Relaxed surfaces of Sn3Te2Se (P-3m1)

Miller indices refer to the conventional cell with roughly a = 4.4 Å, c = 10.8 Å. A slab's termination, or an adsorbate's site, needn't be the most stable one. Unless it was free, the lattice is the bulk crystal's, which may come from another functional.

A (21-32) slab (8 Se, 24 Sn and 16 Te atoms), relaxed in r2SCAN+rVV10:
48
Lattice="11.5774 0 0 3.3421 11.1469 0 0 0 24.0947" pbc="T T F"
Te 1.824 2.838 7.165
Te 11.595 10.323 7.151
Sn 10.877 1.135 7.34
Se 6.661 6.615 7.414
Sn 9.131 8.563 7.395
Sn 4.46 4.844 7.461
Te 9.094 3.261 8.335
Sn 11.793 5.016 8.442
Sn 6.667 1.31 8.469
Te 2.616 6.979 8.451
Sn 5.268 8.747 8.532
Se 7.612 10.525 8.513
Sn 2.636 1.97 9.833
Sn 12.417 9.382 9.829
Se 4.943 3.809 9.949
Sn 7.344 5.697 9.893
Te 0.045 0.025 9.973
Te 9.927 7.404 10.017
Sn 9.884 2.26 11.108
Se 5.796 7.837 11.091
Sn 8.177 9.655 11.145
Te 7.346 0.411 11.232
Te 12.448 4.109 11.173
Sn 3.449 5.971 11.173
Sn 5.622 2.59 12.922
Te 8.2 4.453 12.921
Te 13.302 8.151 12.863
Sn 4.236 10.053 12.95
Se 3.275 0.724 13.004
Sn 10.764 6.302 12.987
Te 10.721 1.157 14.077
Se 4.128 4.753 14.146
Te 9.026 8.537 14.122
Sn 1.727 2.865 14.202
Sn 6.434 6.591 14.262
Sn 11.573 10.326 14.266
Te 6.455 1.582 15.644
Sn 2.404 7.251 15.626
Se 4.801 9.184 15.581
Sn 7.144 10.962 15.563
Sn 8.856 3.545 15.653
Te 11.554 5.301 15.76
Sn 4.611 3.717 16.634
Sn 11.517 -0.001 16.699
Se 2.41 1.947 16.68
Sn 9.771 7.427 16.755
Te 7.247 5.723 16.93
Te 12.395 9.385 16.944

A (11-26) slab (8 Se, 24 Sn and 16 Te atoms), relaxed in r2SCAN+rVV10:
48
Lattice="7.6183 0 0 0 16.9943 0 0 0 24.2272" pbc="T T F"
Te 2.603 5.537 7.157
Te 5.191 11.267 7.318
Sn 1.246 2.479 7.408
Sn 3.753 8.347 7.453
Sn 6.424 14.033 7.546
Se 0.101 16.9 7.466
Te 6.438 3.801 8.437
Sn 0.178 6.592 8.511
Sn 5.31 0.784 8.551
Te 1.329 9.604 8.577
Sn 2.757 12.377 8.648
Se 4.137 15.128 8.584
Sn 3.703 5.02 9.835
Sn 1.177 16.239 9.898
Te 2.573 2.135 10.033
Sn 6.213 10.797 10.013
Se 7.538 13.586 10.024
Te 5.057 7.917 10.058
Sn 7.613 3.323 11.194
Se 3.754 11.896 11.163
Sn 5.097 14.553 11.182
Te 6.363 0.452 11.32
Te 1.244 6.226 11.255
Sn 2.511 9.103 11.308
Te 5.065 4.507 12.907
Sn 1.298 12.851 12.919
Sn 3.815 1.637 13.033
Sn 6.33 7.401 13.045
Te 2.565 15.728 12.973
Se 0.055 10.058 13.064
Te 1.237 2.825 14.194
Se 3.889 8.367 14.203
Sn 5.214 11.156 14.214
Te 6.371 14.036 14.17
Sn 2.633 5.715 14.329
Sn 0.106 16.934 14.393
Se 7.291 6.826 15.643
Sn 1.052 9.577 15.579
Sn 6.118 4.176 15.676
Te 2.48 12.35 15.651
Sn 3.631 15.362 15.716
Te 4.989 1.159 15.79
Sn 5.003 7.92 16.681
Sn 2.563 2.481 16.82
Se 3.708 5.054 16.761
Sn 0.056 13.607 16.775
Te 6.236 10.687 16.91
Te 1.206 16.416 17.07

A (11-26) slab (12 Se, 36 Sn and 24 Te atoms), relaxed in r2SCAN+rVV10:
72
Lattice="7.6183 0 0 0 16.9943 0 0 0 29.7708" pbc="T T F"
Te 2.593 5.524 7.196
Te 5.161 11.247 7.296
Sn 1.177 2.459 7.374
Se 0.039 16.908 7.393
Sn 3.742 8.316 7.465
Sn 6.359 14.003 7.513
Sn 5.266 0.749 8.499
Te 6.419 3.798 8.495
Sn 0.183 6.559 8.573
Te 1.337 9.573 8.607
Se 4.1 15.113 8.577
Sn 2.758 12.324 8.667
Sn 1.158 16.209 9.829
Sn 3.719 4.977 9.862
Te 2.537 2.121 9.993
Sn 6.242 10.754 10.001
Se 7.521 13.566 9.987
Te 5.065 7.895 10.075
Se 3.773 11.865 11.206
Sn 5.067 14.527 11.201
Te 6.343 0.436 11.284
Sn 7.587 3.294 11.265
Te 1.252 6.204 11.34
Sn 2.505 9.058 11.384
Sn 1.252 12.813 12.767
Te 2.521 15.736 12.785
Sn 3.769 1.6 12.904
Te 5.078 4.499 12.895
Se 0.031 10.087 12.891
Sn 6.326 7.352 12.991
Sn 5.17 11.089 14.143
Te 6.364 14.015 14.125
Se 3.861 8.377 14.209
Te 1.256 2.804 14.253
Sn 0.057 16.882 14.255
Sn 2.592 5.66 14.364
Sn 1.217 9.464 15.407
Te 2.553 12.32 15.517
Sn 3.752 15.235 15.515
Te 5.063 1.108 15.646
Sn 6.258 4.034 15.628
Se 7.567 6.746 15.562
Sn 5.101 7.771 16.78
Se 3.778 5.036 16.88
Te 6.35 10.625 16.876
Sn 0.04 13.524 16.867
Sn 2.557 2.311 17.004
Te 1.288 16.382 16.985
Sn 1.304 6.065 18.387
Te 2.557 8.92 18.43
Sn 3.84 11.83 18.506
Te 5.085 14.688 18.487
Sn 6.361 0.597 18.57
Se 0.036 3.259 18.565
Te 6.362 7.228 19.696
Se 3.906 1.557 19.784
Sn 5.186 4.37 19.77
Te 1.273 13.002 19.778
Sn 0.09 10.146 19.909
Sn 2.652 15.909 19.942
Sn 1.052 2.8 21.103
Se 7.327 0.01 21.193
Te 2.472 5.55 21.163
Sn 3.626 8.564 21.198
Te 5.008 11.326 21.275
Sn 6.161 14.374 21.271
Sn 5.068 1.12 22.258
Sn 0.067 6.807 22.306
Sn 2.632 12.664 22.397
Se 3.77 15.21 22.378
Te 6.267 3.877 22.475
Te 1.216 9.599 22.575

A (10-13) slab (10 Se, 30 Sn and 20 Te atoms), relaxed in r2SCAN+rVV10:
60
Lattice="8.7969 0 0 2.1992 15.6613 0 0 0 27.3036" pbc="T T F"
Sn 8.802 0.111 7.453
Te 2.18 1.985 7.61
Te 6.596 2.01 7.614
Sn 8.817 4.061 8.056
Sn 4.498 4.344 8.247
Se 6.503 6.309 8.595
Se 2.283 6.363 8.597
Sn 8.967 8.34 8.943
Sn 4.443 8.254 8.964
Te 2.196 10.654 9.158
Te 6.623 10.67 9.195
Sn 8.822 12.744 9.759
Sn 4.493 12.781 9.776
Te 6.602 15.117 10.231
Te 2.199 15.101 10.342
Sn 2.249 1.567 10.622
Sn 6.597 1.576 10.627
Se 8.798 3.745 10.785
Se 4.396 3.703 10.89
Sn 2.174 5.654 11.261
Sn 6.67 5.668 11.278
Te 8.804 7.9 11.839
Te 4.406 7.902 11.892
Sn 2.237 10.136 12.122
Sn 6.592 10.116 12.124
Te 4.387 12.34 12.673
Te 8.822 12.346 12.672
Sn 6.613 14.577 13.148
Sn 2.199 14.592 13.345
Se 2.199 0.882 13.652
Se 6.598 0.882 13.652
Sn 4.398 2.834 13.959
Sn 8.781 2.849 14.155
Te 2.211 5.086 14.631
Te 6.573 5.079 14.632
Sn 4.36 7.289 15.182
Sn 8.802 7.309 15.179
Te 2.192 9.523 15.412
Te 6.591 9.525 15.465
Sn 4.424 11.772 16.043
Sn 8.724 11.758 16.025
Se 2.202 13.723 16.414
Se 6.596 13.681 16.518
Sn 2.149 0.198 16.682
Sn 6.599 0.188 16.677
Te 4.399 2.325 16.962
Te 8.792 2.309 17.072
Sn 2.104 4.644 17.528
Sn 6.572 4.682 17.545
Te 4.402 6.771 18.146
Te 8.772 6.755 18.109
Sn 2.155 9.172 18.339
Sn 6.428 9.086 18.361
Se 4.315 11.062 18.707
Se 8.891 11.117 18.709
Sn 2.099 13.081 19.057
Sn 6.578 13.365 19.248
Te 4.418 15.441 19.694
Te 8.799 15.416 19.689
Sn 4.393 1.653 19.85

A (10-13) slab (14 Se, 42 Sn and 28 Te atoms), relaxed in r2SCAN+rVV10:
84
Lattice="8.7969 0 0 2.1992 15.6613 0 0 0 32.5131" pbc="T T F"
Sn 0.012 0.09 7.476
Te 2.182 1.996 7.639
Te 6.603 2.028 7.636
Sn 8.829 4.087 8.081
Sn 4.518 4.382 8.21
Se 6.516 6.338 8.517
Se 2.279 6.4 8.524
Sn 4.468 8.271 8.88
Sn 9.005 8.359 8.877
Te 2.203 10.685 9.174
Te 6.623 10.707 9.192
Sn 4.523 12.801 9.786
Sn 8.84 12.758 9.775
Te 6.609 15.12 10.203
Te 2.197 15.131 10.342
Sn 2.296 1.567 10.598
Sn 6.585 1.575 10.6
Se 4.4 3.737 10.847
Se 8.798 3.758 10.817
Sn 2.205 5.656 11.218
Sn 6.672 5.67 11.233
Te 4.408 7.913 11.818
Te 8.811 7.907 11.783
Sn 2.25 10.103 12.129
Sn 6.617 10.094 12.123
Te 4.402 12.317 12.703
Te 8.81 12.317 12.702
Sn 6.629 14.498 13.186
Sn 2.228 14.497 13.413
Se 2.176 0.819 13.775
Se 6.613 0.833 13.773
Sn 8.806 2.832 14.103
Sn 4.44 2.888 14.124
Te 2.203 5.096 14.484
Te 6.601 5.094 14.478
Sn 4.39 7.28 15.038
Sn 8.839 7.319 15.053
Te 2.205 9.534 15.419
Te 6.598 9.522 15.42
Sn 4.457 11.741 15.983
Sn 8.755 11.727 15.979
Se 2.199 13.764 16.257
Se 6.598 13.764 16.257
Sn 2.241 0.14 16.534
Sn 6.539 0.126 16.53
Te 4.398 2.345 17.093
Te 8.791 2.333 17.094
Sn 2.157 4.548 17.46
Sn 6.606 4.587 17.475
Te 4.395 6.773 18.035
Te 8.793 6.77 18.029
Sn 2.19 9.035 18.41
Sn 6.556 8.979 18.389
Se 4.383 11.034 18.741
Se 8.82 11.047 18.738
Sn 2.171 13.031 19.1
Sn 6.567 13.03 19.327
Te 4.385 15.212 19.812
Te 8.794 15.211 19.81
Sn 4.379 1.773 20.391
Sn 8.746 1.764 20.384
Te 2.185 3.96 20.73
Te 6.588 3.954 20.695
Sn 4.324 6.197 21.281
Sn 8.791 6.21 21.295
Se 2.198 8.109 21.696
Se 6.596 8.13 21.666
Sn 4.411 10.292 21.913
Sn 8.7 10.3 21.915
Te 2.201 12.397 22.171
Te 6.586 12.408 22.31
Sn 8.672 14.728 22.727
Sn 4.355 14.77 22.738
Te 4.373 1.16 23.321
Te 8.793 1.182 23.339
Sn 1.991 3.508 23.636
Sn 6.528 3.596 23.633
Se 4.48 5.528 23.996
Se 8.717 5.467 23.989
Sn 6.478 7.485 24.303
Sn 2.167 7.78 24.432
Te 4.393 9.839 24.877
Te 8.814 9.87 24.874
Sn 2.187 11.777 25.037

A (21-34) slab (9 Se, 27 Sn and 18 Te atoms), relaxed in r2SCAN+rVV10:
54
Lattice="11.6371 0 0 4.9873 12.1595 0 0 0 25.3441" pbc="T T F"
Te 14.267 7.518 7.155
Sn 5.797 1.77 7.545
Sn 11.882 9.197 7.629
Se 3.574 3.319 7.812
Te 9.24 11.438 8.007
Sn 12.726 5.219 8.058
Te 10.079 6.912 8.271
Sn 1.881 1.13 8.505
Sn 7.497 8.677 8.897
Se 10.754 2.616 9.108
Te 4.971 10.628 9.212
Sn 8.439 4.246 9.38
Te 5.865 6.244 9.648
Sn 9.33 0.368 9.915
Sn 3.457 8.064 9.928
Se 6.636 2.037 10.141
Sn 4.236 3.719 10.464
Te 12.422 9.856 10.46
Te 13.334 5.541 10.943
Sn 9.998 11.726 10.856
Se 2.451 1.326 11.186
Sn 10.808 7.329 11.214
Sn 11.699 3.029 11.688
Te 8.288 9.214 11.658
Sn 5.827 11.125 12.026
Te 9.103 4.808 12.177
Se 9.975 0.625 12.672
Sn 6.65 6.705 12.672
Te 4.196 8.601 13.167
Sn 7.472 2.284 13.318
Te 5.011 4.196 13.686
Sn 13.237 10.38 13.656
Sn 14.129 6.081 14.13
Se 10.849 12.083 14.158
Te 11.603 7.868 14.401
Sn 3.302 1.683 14.488
Te 12.515 3.553 14.885
Sn 9.063 9.691 14.88
Se 6.664 11.372 15.203
Sn 10.619 0.882 15.429
Sn 9.843 5.345 15.416
Te 7.435 7.165 15.696
Sn 4.861 9.163 15.964
Te 8.329 2.781 16.133
Se 14.182 10.794 16.236
Sn 5.803 4.732 16.447
Sn 6.431 0.12 16.839
Te 3.221 6.497 17.073
Te 4.059 1.971 17.337
Sn 12.211 8.19 17.286
Se 9.726 10.091 17.532
Sn 13.054 4.212 17.715
Sn 7.502 11.639 17.799
Te 10.669 5.891 18.19

A (10-10) slab (4 Se, 12 Sn and 8 Te atoms), relaxed in r2SCAN+rVV10:
24
Lattice="4.3984 0 0 0 10.7093 0 0 0 30.7863" pbc="T T F"
Sn 2.199 3.843 7.558
Te 0 1.982 8.332
Se 2.199 5.354 9.764
Sn 2.199 10.681 9.872
Sn 0 3.839 10.83
Te 0 8.811 10.884
Te 2.199 1.792 12.156
Sn 2.199 7.023 12.371
Sn 0 10.668 13.341
Se 0 5.404 13.543
Sn 2.199 3.696 14.84
Te 2.199 8.872 14.795
Sn 0 7.013 15.946
Te 0 1.837 15.991
Se 2.199 5.305 17.244
Sn 2.199 0.041 17.445
Sn 0 3.686 18.415
Te 0 8.917 18.631
Te 2.199 1.898 19.903
Sn 2.199 6.87 19.957
Sn 0 0.028 20.914
Se 0 5.356 21.022
Te 2.199 8.727 22.454
Sn 0 6.866 23.229

A (20-23) slab (14 Se, 42 Sn and 28 Te atoms), relaxed in r2SCAN+rVV10 with the first 30 atoms held:
84
Lattice="8.7969 0 0 2.1992 24.2764 0 0 0 26.0426" pbc="T T F"
Te 4.398 22.932 11.098
Te 8.797 22.932 11.098
Sn 2.199 20.69 11.341
Sn 6.598 20.69 11.341
Te 4.398 18.448 11.584
Te 8.797 18.448 11.584
Sn 2.199 16.206 11.826
Sn 6.598 16.206 11.826
Se 4.398 14.173 12.181
Se 8.797 14.173 12.181
Sn 2.199 12.14 12.536
Sn 6.598 12.14 12.536
Te 4.398 9.898 12.778
Te 8.797 9.898 12.778
Sn 2.199 7.656 13.021
Sn 6.598 7.656 13.021
Te 4.398 5.414 13.264
Te 8.797 5.414 13.264
Sn 2.199 3.171 13.507
Sn 6.598 3.171 13.507
Se 4.398 1.138 13.861
Se 8.797 1.138 13.861
Sn 4.398 23.382 14.216
Sn 8.797 23.382 14.216
Te 2.199 21.139 14.459
Te 6.598 21.139 14.459
Sn 4.398 18.897 14.702
Sn 8.797 18.897 14.702
Te 2.199 16.655 14.945
Te 6.598 16.655 14.945
Se 8.803 4.724 7.324
Te 8.801 0.644 7.617
Sn 2.017 2.874 7.594
Sn 6.796 2.882 7.593
Te 4.405 0.363 7.668
Sn 4.537 22.528 8.175
Sn 8.677 22.501 8.178
Te 2.198 20.19 8.301
Te 6.606 20.246 8.284
Sn 8.902 18.072 8.648
Sn 4.306 18.017 8.655
Se 2.233 15.965 9.031
Se 6.568 15.919 9.057
Sn 4.445 14.042 9.397
Sn 8.754 13.993 9.422
Te 2.178 11.71 9.542
Te 6.623 11.706 9.536
Sn 8.822 9.614 9.769
Te 2.21 7.261 9.91
Te 6.588 7.259 9.909
Sn 4.385 9.571 9.851
Sn 8.796 5.161 10.008
Sn 4.406 5.24 10.178
Se 2.179 2.941 10.351
Se 6.62 2.946 10.354
Sn 4.409 1.011 10.534
Sn 8.802 0.977 10.62
Sn 4.393 14.335 15.422
Sn 8.786 14.301 15.508
Se 2.219 12.37 15.691
Se 6.575 12.365 15.688
Sn 8.789 10.071 15.865
Sn 4.4 10.15 16.035
Te 2.189 8.051 16.132
Te 6.607 8.052 16.133
Sn 8.811 5.741 16.191
Sn 4.373 5.697 16.274
Te 2.221 3.601 16.5
Te 6.572 3.605 16.506
Sn 4.442 1.318 16.621
Sn 8.75 1.269 16.645
Se 4.364 23.623 17.011
Se 8.826 23.669 16.986
Sn 6.493 21.516 17.395
Sn 2.291 21.57 17.388
Te 4.4 19.397 17.742
Te 8.789 19.342 17.758
Sn 2.06 17.06 17.867
Sn 6.717 17.087 17.865
Sn 2.381 12.437 18.449
Sn 6.4 12.429 18.45
Te 4.394 14.667 18.426
Te 8.791 14.948 18.374
Se 4.392 10.588 18.719

A (01-11) slab (8 Se, 24 Sn and 16 Te atoms), relaxed in r2SCAN+rVV10:
48
Lattice="4.3984 0 0 0 22.7332 0 0 0 28.7418" pbc="T T F"
Sn 2.199 11.446 7.421
Sn 2.199 4.136 7.46
Sn 2.199 18.745 7.605
Te 0 2.651 8.799
Te 0 10.087 8.856
Te 2.199 14.02 8.851
Te 2.199 21.386 8.889
Se 2.199 6.355 8.994
Se 0 17.737 9.003
Sn 0 5.31 10.51
Sn 0 12.784 10.505
Sn 0 20.21 10.611
Sn 2.199 1.248 10.873
Sn 2.199 8.714 10.986
Sn 2.199 16.523 10.981
Te 0 0.007 12.546
Te 2.199 3.9 12.506
Se 0 7.647 12.47
Te 2.199 11.33 12.608
Te 0 15.215 12.583
Se 2.199 18.921 12.644
Sn 0 2.671 14.199
Sn 0 17.909 14.23
Sn 0 10.071 14.284
Sn 2.199 6.402 14.457
Sn 2.199 13.801 14.542
Sn 2.199 21.297 14.512
Te 0 5.143 16.134
Se 0 20.285 16.098
Te 2.199 1.257 16.159
Te 0 12.573 16.236
Te 2.199 16.466 16.196
Se 2.199 8.826 16.272
Sn 0 7.758 17.756
Sn 0 22.683 17.761
Sn 0 15.225 17.869
Sn 2.199 18.996 18.131
Sn 2.199 3.689 18.237
Sn 2.199 11.163 18.231
Se 0 10.118 19.748
Se 2.199 21.469 19.738
Te 0 2.453 19.89
Te 2.199 6.386 19.886
Te 2.199 13.822 19.943
Te 0 17.82 19.852
Sn 0 20.461 21.136
Sn 0 5.027 21.321
Sn 0 12.336 21.281

A (11-25) slab (14 Se, 42 Sn and 28 Te atoms), relaxed in r2SCAN+rVV10:
84
Lattice="15.2366 0 0 3.8092 15.3494 0 0 0 25.0208" pbc="T T F"
Se 15.36 3.675 7.444
Sn 14.163 1.194 7.686
Te 16.583 13.483 7.688
Te 9.063 13.678 7.697
Sn 6.348 1.036 7.927
Te 14.093 7.737 7.979
Sn 7.513 10.584 8.028
Sn 15.266 10.81 8.032
Te 6.401 7.765 8.08
Sn 13.075 4.907 8.385
Sn 5.055 4.784 8.569
Se 11.745 2.086 8.728
Se 3.984 2.109 8.872
Sn 14.25 14.855 8.919
Sn 6.498 14.676 9.019
Te 5.112 11.869 9.113
Te 12.729 11.903 9.094
Sn 11.667 8.981 9.214
Sn 4.008 8.824 9.438
Te 10.149 6.094 9.568
Te 2.686 6.098 9.664
Sn 1.224 3.317 9.869
Sn 8.986 3.402 9.981
Se 15.201 0.634 10.191
Se 7.486 0.573 10.373
Sn 10.084 13.294 10.437
Sn 17.647 13.325 10.395
Te 8.846 10.353 10.612
Sn 7.714 7.437 10.726
Sn 15.178 7.545 10.704
Te 16.491 10.371 10.669
Te 6.421 4.583 11.172
Te 13.993 4.635 11.219
Sn 12.743 1.764 11.313
Sn 5.077 1.696 11.449
Se 7.551 14.403 11.54
Se 15.163 14.412 11.477
Sn 13.961 11.69 11.822
Sn 6.35 11.628 11.882
Te 12.663 8.752 11.986
Te 5.104 8.775 12.285
Sn 11.399 5.931 12.361
Te 10.132 3.018 12.736
Sn 3.838 5.862 12.66
Te 2.574 3.041 13.035
Sn 8.886 0.165 13.138
Sn 1.276 0.103 13.199
Se 3.883 12.73 13.544
Se 11.495 12.739 13.481
Sn 10.16 10.097 13.572
Sn 2.494 10.029 13.708
Te 8.815 7.21 13.849
Te 16.48 7.158 13.802
Sn 15.295 4.248 14.317
Sn 7.522 4.356 14.295
Te 6.391 1.44 14.409
Te 13.983 1.422 14.352
Se 7.75 11.22 14.648
Sn 8.962 13.849 14.584
Sn 16.636 13.817 14.626
Se 15.272 11.159 14.83
Sn 6.251 8.391 15.04
Sn 14.013 8.476 15.151
Te 12.55 5.694 15.357
Te 5.088 5.699 15.453
Sn 11.229 2.969 15.583
Sn 3.569 2.812 15.807
Te 6.316 15.239 15.927
Te 13.934 15.274 15.907
Sn 12.548 12.467 16.002
Se 11.253 9.684 16.149
Sn 4.795 12.288 16.102
Se 3.491 9.707 16.293
Sn 10.181 7.008 16.452
Sn 2.161 6.886 16.635
Te 8.836 4.028 16.941
Sn 15.208 0.983 16.988
Sn 7.723 1.209 16.992
Te 1.144 4.056 17.042
Sn 8.888 10.757 17.094
Sn 16.311 10.599 17.335
Te 9.983 13.464 17.324
Te 17.699 13.66 17.333
Se 15.114 8.118 17.577

A (11-25) slab (22 Se, 66 Sn and 44 Te atoms), relaxed in r2SCAN+rVV10:
132
Lattice="15.2366 0 0 3.8092 15.3494 0 0 0 31.1584" pbc="T T F"
Se 15.268 3.696 7.337
Sn 14.085 1.215 7.611
Te 16.585 13.468 7.678
Te 9.066 13.673 7.685
Sn 6.365 1.028 7.849
Te 14.084 7.746 8.067
Te 6.426 7.814 8.08
Sn 7.581 10.595 8.117
Sn 15.303 10.82 8.098
Sn 13.025 4.93 8.33
Sn 5.077 4.837 8.516
Se 11.681 2.089 8.67
Se 4.022 2.139 8.769
Sn 14.259 14.828 8.911
Sn 6.576 14.72 9.006
Te 12.761 11.894 9.15
Te 5.172 11.922 9.154
Sn 11.688 8.999 9.328
Sn 4.014 8.967 9.42
Te 2.65 6.12 9.554
Te 10.152 6.141 9.596
Sn 1.204 3.347 9.747
Sn 8.978 3.36 9.895
Se 15.154 0.65 10.115
Se 7.509 0.595 10.313
Sn 17.696 13.335 10.388
Sn 10.133 13.278 10.456
Te 8.891 10.37 10.737
Sn 7.687 7.48 10.759
Sn 15.195 7.57 10.783
Te 16.506 10.384 10.755
Te 6.388 4.626 11.143
Te 13.995 4.631 11.155
Sn 12.721 1.778 11.28
Sn 5.072 1.735 11.395
Se 15.175 14.415 11.5
Se 7.592 14.425 11.554
Sn 13.941 11.687 11.932
Sn 6.332 11.625 11.963
Te 12.671 8.761 12.134
Te 5.058 8.782 12.199
Sn 11.343 5.928 12.311
Sn 3.75 5.915 12.42
Te 10.069 3.007 12.603
Te 2.528 3.037 12.804
Sn 1.291 0.14 13.02
Sn 8.892 0.13 12.977
Se 3.858 12.744 13.381
Se 11.457 12.742 13.356
Sn 2.588 10.076 13.696
Sn 10.156 10.087 13.699
Te 8.877 7.204 13.852
Te 16.51 7.194 13.856
Sn 7.618 4.349 14.12
Sn 15.263 4.315 14.115
Te 13.981 1.434 14.247
Te 6.365 1.436 14.302
Sn 16.588 13.86 14.539
Sn 8.947 13.878 14.566
Se 7.664 11.176 14.858
Se 15.269 11.19 14.854
Sn 6.355 8.485 15.246
Sn 14.004 8.492 15.243
Te 5.052 5.621 15.378
Te 12.683 5.642 15.388
Sn 3.76 2.743 15.516
Sn 11.476 2.748 15.642
Te 6.363 15.198 15.77
Te 13.994 15.22 15.781
Sn 5.042 12.348 15.915
Sn 12.691 12.355 15.913
Se 3.777 9.65 16.304
Se 11.382 9.664 16.3
Sn 2.458 6.981 16.62
Sn 10.099 6.962 16.592
Te 1.255 4.057 16.911
Te 8.871 4.055 16.856
Sn 7.619 1.142 17.039
Sn 15.211 1.176 17.044
Te 10.169 13.637 17.306
Te 17.773 13.647 17.303
Sn 8.89 10.753 17.459
Sn 16.458 10.764 17.462
Se 7.589 8.098 17.803
Se 15.188 8.097 17.777
Sn 13.946 5.351 18.138
Sn 6.345 5.361 18.182
Te 12.709 2.454 18.354
Te 5.167 2.484 18.556
Sn 15.296 14.926 18.739
Sn 7.703 14.912 18.847
Te 6.375 12.08 19.025
Te 13.987 12.058 18.96
Sn 5.105 9.153 19.227
Sn 12.714 9.215 19.196
Se 11.454 6.416 19.604
Se 3.871 6.426 19.658
Sn 10.165 3.756 19.763
Sn 2.515 3.713 19.879
Te 1.241 0.86 20.003
Te 8.849 0.865 20.015
Te 10.155 10.47 20.421
Te 17.776 10.457 20.403
Sn 3.851 13.27 20.376
Sn 11.358 13.36 20.4
Sn 8.913 7.563 20.703
Se 7.728 4.896 20.846
Sn 16.587 7.505 20.77
Se 15.319 4.841 21.044
Sn 6.258 2.13 21.264
Sn 14.033 2.144 21.411
Te 8.894 14.699 21.562
Te 16.396 14.72 21.604
Sn 15.031 11.873 21.739
Sn 7.358 11.841 21.83
Te 6.285 8.946 22.009
Te 13.873 8.918 22.004
Sn 4.787 6.012 22.247
Sn 12.47 6.12 22.153
Se 11.215 3.352 22.389
Se 3.555 3.402 22.488
Sn 10.16 0.654 22.643
Sn 2.212 0.561 22.828
Sn 11.465 10.245 23.042
Sn 3.743 10.02 23.06
Te 12.62 13.026 23.078
Te 4.962 13.095 23.091
Sn 8.872 4.462 23.309
Sn 1.151 4.276 23.548
Te 9.98 7.168 23.474
Te 2.461 7.373 23.481
Se 15.206 1.795 23.821

A (11-25) slab (14 Se, 42 Sn and 28 Te atoms), relaxed in r2SCAN+rVV10:
84
Lattice="15.2366 0 0 3.8092 15.3494 0 0 0 25.0208" pbc="T T F"
Te 10.182 12.512 7.291
Te 17.958 12.646 7.328
Sn 19.034 15.343 7.464
Sn 9.019 9.851 7.716
Sn 16.479 9.392 7.822
Se 7.658 6.801 8.131
Se 15.335 6.884 8.052
Te 5.129 1.237 8.421
Sn 14.025 4.053 8.387
Sn 6.471 4.247 8.429
Te 12.743 1.264 8.47
Sn 15.42 13.622 8.647
Sn 7.812 13.778 8.577
Te 14.089 10.841 8.725
Te 6.417 10.812 8.783
Sn 12.881 7.822 9.073
Sn 5.362 7.93 9.139
Se 11.736 5.195 9.308
Se 4.121 5.113 9.536
Sn 2.956 2.571 9.828
Te 12.711 15.116 9.809
Sn 10.068 2.489 10.006
Sn 11.326 12.274 9.971
Sn 3.825 12.244 10.058
Te 5.071 15.053 10.095
Te 10.204 9.35 10.412
Sn 8.835 6.535 10.549
Sn 16.46 6.471 10.542
Te 2.558 9.326 10.467
Se 7.612 3.73 10.921
Se 15.11 3.806 10.889
Sn 6.418 0.952 11.061
Sn 13.947 1.024 11.214
Te 8.86 13.455 11.324
Te 16.483 13.487 11.413
Sn 7.635 10.607 11.543
Sn 15.238 10.605 11.514
Te 13.965 7.746 11.848
Te 6.385 7.731 11.933
Sn 12.723 4.897 11.969
Sn 5.157 4.895 12.316
Se 11.366 2.17 12.468
Se 3.871 2.151 12.552
Sn 13.889 14.775 12.705
Te 12.661 11.939 13.088
Sn 6.323 14.774 13.052
Te 5.081 11.925 13.173
Sn 3.808 9.065 13.507
Sn 11.411 9.064 13.477
Te 2.562 6.183 13.608
Te 10.186 6.216 13.696
Sn 1.29 3.297 13.807
Sn 8.819 3.369 13.96
Se 0.127 0.515 14.132
Se 7.625 0.591 14.1
Sn 10.211 13.136 14.471
Sn 17.823 13.2 14.479
Te 8.842 10.32 14.609
Te 16.487 10.344 14.554
Te 13.974 4.617 14.926
Sn 5.169 1.832 15.015
Sn 7.719 7.396 15.05
Sn 15.221 7.427 14.963
Sn 12.281 1.75 15.193
Te 6.335 4.554 15.212
Se 14.924 14.557 15.485
Se 7.309 14.475 15.713
Sn 13.684 11.741 15.882
Sn 6.165 11.848 15.948
Te 12.629 8.858 16.238
Te 4.957 8.829 16.296
Sn 11.234 5.892 16.444
Sn 3.626 6.048 16.374
Sn 8.765 0.074 16.592
Sn 1.212 0.268 16.634
Te 2.494 3.057 16.551
Te 10.108 3.084 16.599
Se 11.388 12.869 16.89
Se 3.711 12.787 16.969
Sn 2.566 10.279 17.198
Sn 10.027 9.819 17.305
Sn 15.249 4.327 17.557
Te 16.325 7.024 17.693
Te 8.864 7.158 17.73
